Relaxed structures: Pnma Sb2S3(100) on R3m BaTiO3(11-20)

1 cell of Sb2S3(100) on 2 of BaTiO3(11-20), with [010] along [1-10-1]; the film is strained by +4.2% and +1.0% in the plane and −1.7% along its normal. The learned potential PET-MAD placed the film on the substrate, for up to three pairs of terminations. DFT then relaxed up to 6 Å on each side of the interface, with the rest of the substrate held and the rest of the film rigid, and the same atoms of each slab alone.

The strained slab of Pnma Sb2S3(100) alone (24 S and 16 Sb atoms), relaxed in r2SCAN+rVV10:
40
Lattice="4.0016 0 0 0.0307 11.3289 0 0 0 34.56" pbc="T T F"
S 2.192 1.733 6.593
Sb 0.194 3.374 7.237
S 0.214 10.241 7.387
S 2.189 5.229 8.286
Sb 2.182 0.026 8.509
Sb 0.202 7.496 9.144
S 0.191 2.529 9.513
S 2.202 8.766 10.159
Sb 2.161 4.264 10.536
S 0.189 6.013 11.156
S 2.179 0.287 12.162
Sb 0.21 9.92 12.818
S 0.194 3.05 13.105
S 2.208 8.152 13.884
Sb 2.194 1.828 14.153
Sb 0.196 5.819 14.781
S 0.211 10.869 15.083
S 2.197 4.616 15.842
Sb 2.214 9.1 16.151
S 0.206 7.387 16.757
S 2.193 1.735 17.807
Sb 0.186 3.433 18.447
S 0.211 10.285 18.74
S 2.195 5.198 19.513
Sb 2.182 0.177 19.781
Sb 0.204 7.521 20.406
S 0.191 2.465 20.704
S 2.205 8.734 21.456
Sb 2.189 4.226 21.764
S 0.196 5.943 22.368
S 2.18 0.37 23.412
Sb 0.198 9.958 24.042
S 0.187 3.113 24.431
S 2.213 8.232 25.05
Sb 2.189 1.822 25.438
Sb 0.199 5.676 26.058
S 0.207 10.948 26.28
S 2.199 4.613 27.207
Sb 2.212 9.057 27.333
S 0.208 7.433 27.961
